Relaxed structures from a DFT study of an O vacancy near the interface of amorphous HfO2 on amorphous In3GaZn2O8

They can include metastable forms and reference structures, such as a clean host or a free molecule. Learned potentials proposed many of the starting structures, and made any amorphous part.

A reaction's end (Ga10H2Hf40In30O159Zn20), relaxed in r2SCAN:
261
Lattice="11 0 0 0 11 0 0 0 26.6804" pbc="T T T"
O 7.893 1.118 0.036
In 1.834 9.16 0.215
H 7.586 3.435 0.294
O 4.503 5.524 0.295
O 4.109 0.159 0.51
O 3.629 8.187 0.579
Ga 0.888 4.078 0.717
O 10.544 5.415 0.949
In 9.683 1.817 1.011
Zn 4.877 1.862 1.085
O 0.492 7.753 1.115
O 6.813 9.776 1.193
O 7.01 5.477 1.688
O 8.901 7.467 1.655
Zn 6.985 7.757 1.788
In 9.959 9.355 1.822
O 0.921 10.25 1.77
O 0.564 2.627 1.871
O 2.027 5.049 1.915
In 3.791 6.479 2.021
In 4.738 9.667 1.98
Zn 7.248 0.424 2.142
O 9.222 0.237 2.428
In 1.812 1.013 2.449
O 6.377 2.293 2.358
In 8.931 5.308 2.417
Ga 0.839 6.428 2.425
O 3.54 2.245 2.511
Zn 5.941 4.128 2.501
O 9.114 3.192 2.774
O 5.313 7.747 2.809
O 2.253 7.327 3.219
O 3.15 10.457 3.219
Zn 3.038 3.902 3.385
O 4.632 5.081 3.493
O 5.843 10.819 3.517
O 10.616 5.89 3.689
Zn 4.383 1.004 3.901
Zn 7.686 2.405 3.925
In 1.708 9.143 3.95
O 10.491 9.077 3.932
In 10.947 3.51 4.044
O 0.654 1.373 4.281
O 7.997 5.691 4.317
In 9.976 0.09 4.575
In 5.784 6.641 4.688
In 9.306 7.42 4.712
O 7.33 8.186 4.677
O 8.054 0.73 4.939
O 1.85 3.95 4.873
In 6.669 9.987 5.317
O 3.524 1.449 5.509
O 7.029 3.118 5.636
O 9.785 3.707 5.727
O 3.907 6.917 5.801
Ga 8.085 4.669 5.893
O 1.923 9.076 5.999
In 1.561 1.392 6.27
In 2.62 5.297 6.285
O 6.326 5.521 6.361
O 4.786 9.742 6.389
O 10.773 0.101 6.557
O 9.858 8.044 6.6
Ga 3.494 8.431 6.744
Ga 4.266 0.458 6.895
Zn 5.482 3.6 6.852
In 7.648 1.474 6.951
Zn 0.33 9.211 7.06
O 7.511 10.39 7.205
O 5.587 1.595 7.433
O 3.811 4.203 7.534
O 8.776 5.377 7.508
O 0.998 5.622 7.495
In 10.555 4.061 7.73
O 2.729 0.407 7.879
O 0.854 2.372 7.992
Ga 9.109 7.131 7.968
O 9.076 2.352 8.123
Zn 6.456 6.042 8.175
O 3.05 8.106 8.549
In 10.333 0.612 8.592
O 6.358 4.052 8.791
O 7.511 7.629 8.773
O 0.555 9.78 8.944
Zn 1.389 6.712 9.049
In 7.043 9.758 9.112
O 10.37 7.061 9.308
Zn 5.422 1.354 9.435
Zn 2.107 2.088 9.436
In 2.662 9.998 9.496
In 4.358 4.457 9.57
O 4.922 10.428 9.619
O 7.283 1.155 9.735
In 8.025 3.365 9.78
O 10.045 4.283 9.845
O 5.347 6.387 9.784
O 9.092 10.05 9.757
O 3.998 2.466 9.944
O 2.687 5.651 10.216
Ga 10.525 8.81 10.311
O 10.451 1.25 10.544
In 3.759 7.392 10.65
O 2.308 0.555 10.794
Ga 9.788 5.952 10.817
O 1.266 7.882 10.789
In 6.994 7.107 11.04
O 1.647 3.036 11.226
O 7.99 5.298 11.183
O 6.592 9.127 11.158
In 8.561 0.585 11.273
O 9.149 7.7 11.373
In 10.608 3.082 11.642
O 3.474 9.176 11.61
Ga 5.1 10.157 11.582
O 8.492 2.715 11.792
Zn 0.756 0.407 11.88
In 3.563 1.971 11.994
O 4.034 4.096 12.138
In 2.044 4.878 12.097
O 10.835 9.707 12.111
O 10.867 5.288 12.21
O 5.424 0.911 12.26
O 5.253 6.83 12.475
In 1.374 8.351 12.818
Zn 8.09 4.271 12.907
O 8.064 10.703 13.047
In 9.135 8.815 13.146
O 10.789 1.525 13.178
Ga 4.994 5.17 13.228
O 2.267 6.494 13.471
O 2.595 1.018 13.616
O 5.174 9.864 13.672
O 6.413 4.156 13.758
Zn 5.809 8.041 13.939
O 1.197 3.914 13.966
O 10.687 7.584 13.972
O 7.669 7.68 14.017
Hf 6.358 0.408 14.2
O 9.243 4.667 14.41
Hf 0.067 5.66 14.397
Zn 3.368 10.381 14.36
Zn 9.747 0.729 14.674
Hf 1.156 2.058 14.704
O 2.244 8.781 14.74
O 4.348 5.308 14.999
O 5.208 1.94 15.056
O 8.073 0.363 15.411
Hf 3.12 6.94 15.385
O 0.449 10.947 15.374
Zn 8.305 6.709 15.501
O 10.38 2.413 15.704
Hf 5.843 3.885 15.714
O 4.878 7.978 15.656
O 1.514 5.832 15.96
O 5.82 10.763 16.164
O 2.435 2.43 16.251
O 7.512 2.772 16.349
O 10.017 5.976 16.295
O 3.08 10.762 16.315
Hf 9.241 3.911 16.395
O 7.018 5.407 16.353
Hf 1.334 9.738 16.615
Hf 4.341 1.234 16.816
O 7.638 7.932 17.003
Hf 5.81 8.93 17.164
Hf 7.791 0.892 17.314
O 4.74 3.38 17.324
O 2.527 7.811 17.328
O 10.814 8.291 17.364
O 0.062 4.052 17.638
Hf 0.627 6.423 17.697
O 9.506 10.644 17.659
Hf 1.922 3.277 17.954
O 8.576 4.575 18.237
O 5.944 1.246 18.294
Hf 7.046 5.992 18.319
Hf 9.034 8.765 18.297
O 9.165 1.971 18.408
O 5.302 7.347 18.37
O 4.492 9.862 18.526
O 7.241 10.005 18.492
O 1.262 10.641 18.459
O 3.335 1.875 18.653
O 2.175 5.131 18.727
O 0.805 2.073 19.198
Hf 3.566 8.096 19.245
Hf 10.441 0.477 19.273
Hf 5.246 2.972 19.39
O 5.952 4.817 19.377
O 8.336 7.136 19.432
Hf 9.97 3.619 19.45
O 10.648 5.834 19.5
O 1.439 7.654 19.695
Hf 2.529 0.549 19.994
O 9.995 9.404 20.015
Hf 5.977 10.682 20.038
O 6.8 2.371 20.511
Hf 1.53 5.74 20.627
O 3.625 6.588 20.622
O 4.529 0.963 20.666
O 2.759 9.592 20.681
O 8.69 4.436 20.8
O 9.724 1.923 20.903
O 5.217 9.025 20.9
O 0.666 0.099 20.979
O 4.224 3.612 21.05
O 0.496 3.982 20.983
Hf 9.319 6.305 21.085
Hf 0.729 9.004 21.189
O 7.452 10.653 21.361
O 2.336 1.827 21.592
O 0.138 6.925 21.894
Hf 0.406 2.112 21.964
Hf 7.517 3.282 22.047
O 8.041 7.577 22.005
Hf 4.434 5.392 22.075
O 6.465 4.999 22.323
O 2.324 5.567 22.498
Hf 4.007 9.007 22.496
Hf 4.132 2.053 22.555
Hf 8.316 9.498 22.639
O 2.039 8.486 22.799
O 10.322 9.364 22.818
O 8.97 5.428 23.041
O 4.157 10.936 23.031
O 6.102 2.116 23.166
O 4.969 7.194 23.151
O 4.079 3.976 23.534
O 0.331 0.81 23.607
Hf 7.262 6.46 23.637
O 0.344 3.3 23.68
Hf 1.435 6.814 23.801
O 8.364 2.936 24.04
O 7.3 8.487 24.162
O 8.599 10.699 24.342
O 3.112 1.803 24.46
Hf 9.829 4.311 24.527
O 3.982 9.017 24.693
Hf 10.626 10.229 24.732
O 5.819 5.579 24.89
O 0.069 5.872 24.961
O 2.927 6.182 25.003
Hf 3.875 0.004 25.123
Hf 6.95 1.781 25.062
O 6.006 10.998 25.149
Hf 1.054 1.91 25.16
O 0.541 8.336 25.218
Hf 3.963 4.182 25.492
O 8.508 5.992 25.489
Hf 4.586 7.278 25.484
O 1.869 10.711 25.452
Hf 7.372 9.649 25.885
O 5.405 2.761 26.025
O 10.74 0.696 26.188
O 10.521 3.235 26.154
O 2.18 3.473 26.186
O 9.368 9.113 26.299
Hf 10.125 7.084 26.364
O 6.347 7.821 26.416
Zn 6.796 5.745 26.545
H 8.072 3.817 26.552

A reaction's end (Ga10H2Hf40In30O159Zn20), relaxed in r2SCAN:
261
Lattice="11 0 0 0 11 0 0 0 26.6804" pbc="T T T"
O 7.914 1.197 0.119
In 1.806 9.175 0.254
O 4.438 5.547 0.379
O 4.176 0.217 0.56
Ga 0.887 4.116 0.723
O 3.602 8.245 0.657
In 9.699 1.89 1
O 10.512 5.479 0.971
Zn 4.906 1.934 1.077
O 0.4 7.816 1.183
O 6.863 9.84 1.235
O 7.085 5.457 1.453
Zn 6.926 7.595 1.632
In 9.873 9.385 1.832
O 0.904 10.278 1.845
O 1.982 5.101 1.936
O 0.576 2.695 1.955
In 4.815 9.689 1.976
Zn 7.244 0.539 2.063
In 3.737 6.547 2.058
O 8.764 7.6 2.307
O 9.234 0.308 2.444
In 1.834 1.054 2.414
O 6.34 2.38 2.424
Zn 5.926 4.244 2.354
In 8.899 5.306 2.424
O 3.54 2.274 2.525
Ga 0.772 6.453 2.45
O 9.11 3.207 2.807
O 5.328 7.75 2.831
O 3.172 10.488 3.188
Zn 3.044 3.947 3.347
O 2.179 7.361 3.253
O 4.643 5.106 3.466
O 5.848 10.879 3.533
O 10.578 5.853 3.712
In 1.649 9.227 3.838
Zn 4.355 1.02 3.918
Zn 7.639 2.454 3.94
In 10.964 3.541 4.04
O 10.466 9.187 3.965
O 0.685 1.357 4.287
O 7.896 5.662 4.294
In 9.94 0.179 4.533
In 9.168 7.494 4.543
In 5.737 6.642 4.711
O 1.858 4.018 4.826
O 8.024 0.763 4.948
O 7.218 8.152 4.974
In 6.619 10.031 5.317
O 3.489 1.429 5.54
O 7.019 3.13 5.673
O 9.773 3.682 5.702
O 3.822 6.949 5.737
Ga 8.065 4.686 5.887
O 1.872 9.277 5.889
In 1.538 1.226 6.284
In 2.601 5.308 6.288
O 6.278 5.526 6.386
O 4.744 9.765 6.365
O 10.678 0.091 6.525
O 9.855 7.95 6.483
Ga 3.395 8.493 6.638
Ga 4.247 0.46 6.941
Zn 5.474 3.621 6.889
In 7.629 1.489 6.969
Zn 0.258 9.182 6.972
O 7.475 10.415 7.201
O 5.566 1.611 7.434
O 3.797 4.239 7.545
O 8.771 5.333 7.5
O 0.991 5.587 7.508
In 10.56 4.026 7.706
O 2.717 0.347 7.927
Ga 9.122 7.094 7.901
O 0.846 2.313 7.956
O 9.079 2.354 8.112
Zn 6.378 6.079 8.192
O 2.923 8.097 8.381
In 10.307 0.601 8.579
O 7.526 7.604 8.741
O 6.329 4.09 8.818
O 0.49 9.772 8.855
Zn 1.452 6.76 9.013
In 7.019 9.717 9.085
O 10.382 7.062 9.265
Zn 5.42 1.346 9.449
Zn 2.117 1.989 9.395
In 2.621 9.845 9.538
In 4.32 4.475 9.591
O 4.961 10.413 9.593
O 7.286 1.218 9.717
O 9.051 10.056 9.734
In 8.016 3.385 9.771
O 10.053 4.268 9.821
O 5.29 6.435 9.831
O 3.982 2.46 9.914
O 2.651 5.668 10.25
Ga 10.497 8.817 10.26
O 10.439 1.226 10.532
O 1.305 8.02 10.722
O 2.305 0.485 10.764
Ga 9.804 5.939 10.777
In 7.015 7.094 11.008
In 3.767 7.239 11.053
O 1.652 2.991 11.209
O 8.008 5.286 11.167
O 6.632 9.116 11.159
In 8.534 0.587 11.258
O 9.166 7.687 11.341
In 10.607 3.059 11.615
O 3.529 9.179 11.604
Ga 5.141 10.152 11.563
O 8.498 2.714 11.778
Zn 0.76 0.404 11.873
In 3.564 1.942 11.96
O 4.056 4.094 12.102
In 2.034 4.82 12.124
O 10.808 9.712 12.09
O 5.434 0.905 12.236
O 10.872 5.277 12.186
O 5.376 6.786 12.532
In 1.349 8.361 12.798
Zn 8.06 4.247 12.9
O 8.066 10.708 13.037
In 9.138 8.814 13.118
O 10.808 1.526 13.169
O 2.57 6.601 13.225
Ga 4.993 5.125 13.265
O 2.602 1.012 13.587
O 5.206 9.864 13.676
O 6.404 4.1 13.779
O 10.711 7.534 13.902
O 1.212 3.936 13.966
O 7.721 7.687 14.045
Zn 5.87 8.058 13.977
Hf 6.374 0.414 14.222
Zn 3.384 10.383 14.345
O 9.207 4.614 14.411
Hf 10.984 5.614 14.387
Zn 9.776 0.723 14.682
Hf 1.176 2.044 14.71
O 2.247 8.782 14.691
O 4.337 5.294 15.012
O 5.205 1.919 15.078
Hf 3.152 6.985 15.347
O 8.096 0.37 15.409
O 0.487 10.954 15.377
Zn 8.293 6.713 15.551
O 10.408 2.417 15.684
O 4.911 7.98 15.667
Hf 5.841 3.87 15.754
O 1.493 5.92 15.838
O 2.455 2.403 16.244
O 5.866 10.758 16.184
O 10.005 5.953 16.275
O 3.114 10.735 16.297
O 7.507 2.761 16.362
Hf 9.245 3.88 16.424
O 7 5.409 16.372
Hf 1.363 9.733 16.647
Hf 4.365 1.198 16.855
O 7.658 7.935 17.027
Hf 5.834 8.928 17.201
Hf 7.812 0.877 17.33
O 4.728 3.356 17.344
O 2.544 7.825 17.285
O 10.827 8.279 17.358
O 0.113 4.069 17.606
Hf 0.664 6.413 17.662
O 9.517 10.644 17.674
Hf 1.977 3.274 17.947
O 8.607 4.593 18.239
O 5.978 1.238 18.327
O 9.208 2.005 18.346
Hf 7.065 5.994 18.346
Hf 9.064 8.762 18.332
O 5.322 7.355 18.396
O 4.514 9.884 18.529
O 7.26 9.997 18.532
O 1.3 10.637 18.467
O 3.364 1.854 18.671
O 2.203 5.154 18.678
O 0.849 2.078 19.154
Hf 10.479 0.499 19.274
Hf 3.597 8.122 19.301
Hf 5.274 2.95 19.434
Hf 10.015 3.63 19.449
O 5.978 4.786 19.359
O 10.685 5.844 19.477
O 8.348 7.141 19.459
O 1.491 7.675 19.681
Hf 2.536 0.578 20.05
O 10.039 9.41 20.016
Hf 5.982 10.67 20.081
O 6.823 2.351 20.57
Hf 1.563 5.75 20.605
O 3.639 6.562 20.607
O 4.539 0.968 20.707
O 2.764 9.62 20.718
O 9.787 1.911 20.828
O 8.729 4.421 20.805
O 5.173 9.001 20.895
O 0.676 0.117 20.991
O 0.533 3.98 20.967
O 4.248 3.611 21.074
Hf 9.364 6.297 21.103
Hf 0.754 9.012 21.207
O 7.415 10.596 21.44
O 2.325 1.861 21.648
O 0.189 6.945 21.854
Hf 0.382 2.145 22.024
Hf 7.54 3.302 22.093
Hf 4.454 5.416 22.099
O 8.095 7.551 22.057
O 6.481 5.071 22.255
O 2.326 5.546 22.487
Hf 4.138 2.087 22.602
Hf 4.018 9.016 22.565
Hf 8.324 9.452 22.704
O 2.068 8.469 22.835
O 10.352 9.356 22.832
O 9.125 5.452 23.022
O 4.19 10.97 23.076
O 4.91 7.194 23.175
O 6.101 2.248 23.262
O 0.45 0.76 23.624
O 4.078 4.019 23.563
O 0.285 3.274 23.746
Hf 7.315 6.37 23.674
O 8.647 2.55 23.768
Hf 1.444 6.753 23.795
O 7.26 8.477 24.193
H 7.557 4.452 24.27
O 8.681 10.617 24.421
O 3.149 1.838 24.515
Hf 9.538 4.258 24.618
O 4.068 9.057 24.744
Hf 10.692 10.253 24.719
O 0.059 5.795 24.929
O 5.774 5.649 24.98
O 2.919 6.199 25.046
Hf 7.075 1.929 25.082
Hf 3.94 0.037 25.165
O 6.082 0.14 25.209
Hf 1.059 1.984 25.163
O 0.572 8.328 25.226
Hf 3.947 4.245 25.526
O 8.546 6.183 25.517
O 1.938 10.71 25.541
Hf 4.639 7.289 25.559
Hf 7.37 9.667 25.9
O 5.477 2.916 26.099
H 8.122 3.609 26.085
O 10.764 0.72 26.199
O 10.599 3.267 26.215
O 2.222 3.46 26.273
Zn 7.031 4.944 26.296
Hf 10.22 7.051 26.266
O 9.334 9.026 26.435
O 6.3 7.948 26.476

A reaction's end (Ga10H2Hf40In30O159Zn20), relaxed in r2SCAN:
261
Lattice="11 0 0 0 11 0 0 0 26.6804" pbc="T T T"
O 7.887 1.132 0.039
In 1.828 9.161 0.214
H 7.594 3.428 0.284
O 4.498 5.526 0.293
O 4.104 0.162 0.508
O 3.623 8.188 0.577
Ga 0.883 4.081 0.715
O 10.537 5.417 0.948
In 9.679 1.82 1.012
Zn 4.872 1.866 1.083
O 0.485 7.755 1.114
O 6.807 9.778 1.19
O 7.004 5.481 1.688
O 8.896 7.47 1.655
Zn 6.979 7.758 1.786
In 9.952 9.358 1.821
O 0.914 10.252 1.769
O 0.559 2.63 1.871
O 2.021 5.052 1.914
In 3.785 6.481 2.019
In 4.733 9.669 1.979
Zn 7.241 0.428 2.138
O 9.216 0.239 2.427
In 1.806 1.015 2.448
O 6.368 2.294 2.361
In 8.925 5.311 2.417
Ga 0.833 6.431 2.424
O 3.533 2.248 2.509
Zn 5.936 4.13 2.498
O 9.109 3.195 2.775
O 5.307 7.75 2.808
O 2.248 7.33 3.217
O 3.145 10.46 3.217
Zn 3.033 3.905 3.384
O 4.627 5.084 3.491
O 5.838 10.82 3.515
O 10.611 5.893 3.688
Zn 4.378 1.008 3.898
Zn 7.68 2.407 3.925
In 1.702 9.146 3.948
O 10.485 9.079 3.931
In 10.942 3.513 4.043
O 0.649 1.375 4.28
O 7.992 5.693 4.317
In 9.97 0.093 4.574
In 5.778 6.643 4.687
In 9.3 7.422 4.711
O 7.324 8.188 4.677
O 8.049 0.732 4.938
O 1.845 3.953 4.872
In 6.663 9.99 5.315
O 3.519 1.451 5.507
O 7.024 3.12 5.636
O 9.78 3.71 5.726
O 3.901 6.918 5.8
Ga 8.08 4.671 5.893
O 1.917 9.079 5.997
In 1.556 1.393 6.269
In 2.615 5.298 6.284
O 6.32 5.523 6.36
O 4.78 9.743 6.388
O 10.767 0.103 6.556
O 9.853 8.046 6.599
Ga 3.489 8.432 6.742
Ga 4.261 0.46 6.893
Zn 5.477 3.602 6.851
In 7.642 1.476 6.95
Zn 0.324 9.213 7.059
O 7.505 10.391 7.204
O 5.582 1.597 7.432
O 3.806 4.205 7.533
O 8.77 5.379 7.507
O 0.992 5.624 7.494
In 10.55 4.063 7.729
O 2.724 0.408 7.878
O 0.848 2.374 7.99
Ga 9.104 7.133 7.967
O 9.071 2.354 8.122
Zn 6.45 6.043 8.175
O 3.045 8.108 8.547
In 10.328 0.614 8.591
O 6.353 4.054 8.791
O 7.505 7.631 8.772
O 0.55 9.782 8.942
Zn 1.384 6.714 9.048
In 7.038 9.759 9.111
O 10.365 7.063 9.307
Zn 5.417 1.355 9.433
Zn 2.102 2.09 9.435
In 2.657 10 9.495
In 4.352 4.459 9.57
O 4.917 10.43 9.617
O 7.277 1.157 9.733
In 8.02 3.367 9.779
O 10.04 4.285 9.844
O 5.342 6.388 9.783
O 9.087 10.052 9.755
O 3.993 2.467 9.943
O 2.681 5.653 10.215
Ga 10.519 8.812 10.309
O 10.445 1.252 10.543
In 3.753 7.394 10.649
O 2.302 0.556 10.792
Ga 9.782 5.953 10.816
O 1.261 7.884 10.787
In 6.989 7.109 11.039
O 1.641 3.038 11.224
O 7.985 5.299 11.181
O 6.587 9.129 11.157
In 8.556 0.586 11.271
O 9.144 7.702 11.371
In 10.603 3.084 11.641
O 3.468 9.178 11.609
Ga 5.095 10.159 11.58
O 8.486 2.716 11.79
Zn 0.751 0.408 11.879
In 3.558 1.973 11.993
O 4.028 4.098 12.136
In 2.038 4.88 12.095
O 10.83 9.708 12.11
O 10.861 5.29 12.208
O 5.419 0.912 12.258
O 5.247 6.832 12.474
In 1.369 8.353 12.817
Zn 8.084 4.273 12.906
O 8.059 10.705 13.046
In 9.13 8.817 13.145
O 10.783 1.527 13.176
Ga 4.988 5.172 13.227
O 2.262 6.495 13.47
O 2.588 1.02 13.614
O 5.168 9.866 13.671
O 6.407 4.158 13.756
Zn 5.803 8.043 13.938
O 1.191 3.915 13.964
O 10.681 7.585 13.971
O 7.663 7.682 14.015
Hf 6.352 0.409 14.199
O 9.237 4.669 14.409
Hf 0.061 5.661 14.396
Zn 3.362 10.383 14.359
Zn 9.741 0.73 14.672
Hf 1.15 2.059 14.703
O 2.238 8.782 14.739
O 4.343 5.309 14.998
O 5.202 1.942 15.054
O 8.067 0.364 15.41
Hf 3.114 6.941 15.384
O 0.443 10.949 15.373
Zn 8.299 6.71 15.5
O 10.374 2.415 15.703
Hf 5.838 3.886 15.712
O 4.872 7.98 15.655
O 1.508 5.834 15.959
O 2.429 2.432 16.249
O 5.814 10.764 16.162
O 7.506 2.773 16.347
O 10.011 5.978 16.294
O 3.074 10.764 16.314
Hf 9.234 3.913 16.393
O 7.012 5.408 16.351
Hf 1.327 9.739 16.613
Hf 4.335 1.235 16.814
O 7.632 7.933 17.002
Hf 5.804 8.931 17.163
Hf 7.785 0.893 17.313
O 4.734 3.382 17.323
O 2.521 7.812 17.327
O 10.808 8.292 17.362
O 0.056 4.054 17.637
Hf 0.621 6.424 17.696
O 9.5 10.646 17.658
Hf 1.916 3.278 17.952
O 8.57 4.576 18.236
O 5.938 1.248 18.292
Hf 7.04 5.994 18.318
Hf 9.028 8.766 18.296
O 9.159 1.972 18.407
O 5.295 7.348 18.369
O 4.486 9.863 18.525
O 7.235 10.007 18.491
O 1.256 10.642 18.458
O 3.329 1.877 18.651
O 2.169 5.133 18.725
O 0.799 2.074 19.196
Hf 3.559 8.098 19.243
Hf 10.435 0.478 19.271
Hf 5.24 2.973 19.389
Hf 9.964 3.62 19.449
O 5.946 4.818 19.376
O 8.33 7.137 19.43
O 10.642 5.835 19.499
O 1.432 7.655 19.694
Hf 2.523 0.55 19.992
O 9.989 9.405 20.014
Hf 5.971 10.684 20.037
O 6.794 2.371 20.509
Hf 1.524 5.741 20.626
O 3.619 6.59 20.62
O 4.523 0.965 20.665
O 2.754 9.593 20.68
O 8.684 4.437 20.799
O 9.718 1.924 20.901
O 5.212 9.027 20.9
O 0.66 0.1 20.978
O 4.218 3.614 21.048
O 0.49 3.983 20.982
Hf 9.313 6.306 21.084
Hf 0.723 9.006 21.188
O 7.447 10.655 21.36
O 2.329 1.828 21.591
O 0.131 6.927 21.893
Hf 0.4 2.114 21.963
Hf 7.511 3.283 22.045
O 8.035 7.578 22.004
Hf 4.427 5.393 22.073
O 6.459 5.001 22.322
O 2.317 5.569 22.497
Hf 4.001 9.009 22.495
Hf 4.125 2.055 22.553
Hf 8.309 9.499 22.637
O 2.033 8.487 22.798
O 10.315 9.366 22.818
O 8.964 5.429 23.04
O 4.151 10.938 23.031
O 6.095 2.118 23.165
O 4.962 7.196 23.15
O 4.072 3.978 23.532
O 0.324 0.811 23.606
Hf 7.256 6.46 23.635
O 0.339 3.301 23.679
Hf 1.429 6.815 23.799
O 8.36 2.936 24.036
O 7.293 8.487 24.159
O 8.592 10.701 24.342
O 3.106 1.804 24.458
Hf 9.823 4.312 24.525
O 3.976 9.019 24.692
Hf 10.62 10.23 24.732
O 5.811 5.58 24.888
O 0.062 5.874 24.96
O 2.92 6.184 25.002
Hf 3.869 0.005 25.122
O 6.001 -0.001 25.15
Hf 6.945 1.782 25.059
Hf 1.048 1.912 25.159
O 0.535 8.338 25.217
Hf 3.957 4.183 25.49
O 8.501 5.993 25.488
Hf 4.58 7.279 25.482
O 1.864 10.713 25.452
Hf 7.365 9.647 25.882
O 5.4 2.763 26.022
O 10.734 0.698 26.187
O 10.518 3.236 26.152
O 2.176 3.474 26.186
O 9.361 9.114 26.297
Hf 10.118 7.085 26.363
O 6.341 7.82 26.415
Zn 6.788 5.743 26.544
H 8.069 3.841 26.557
